Relaxed crystal structures

NbVS2 (Pnnm), relaxed in r2SCAN:
{"group": "Pnnm", "cell": {"a": 5.837, "b": 6.35, "c": 3.306}, "sites": [["V", "2a", 0, 0, 0], ["Nb", "2c", 0, 0.5, 0], ["S", "4g", 0.3321, 0.2551, 0]]}
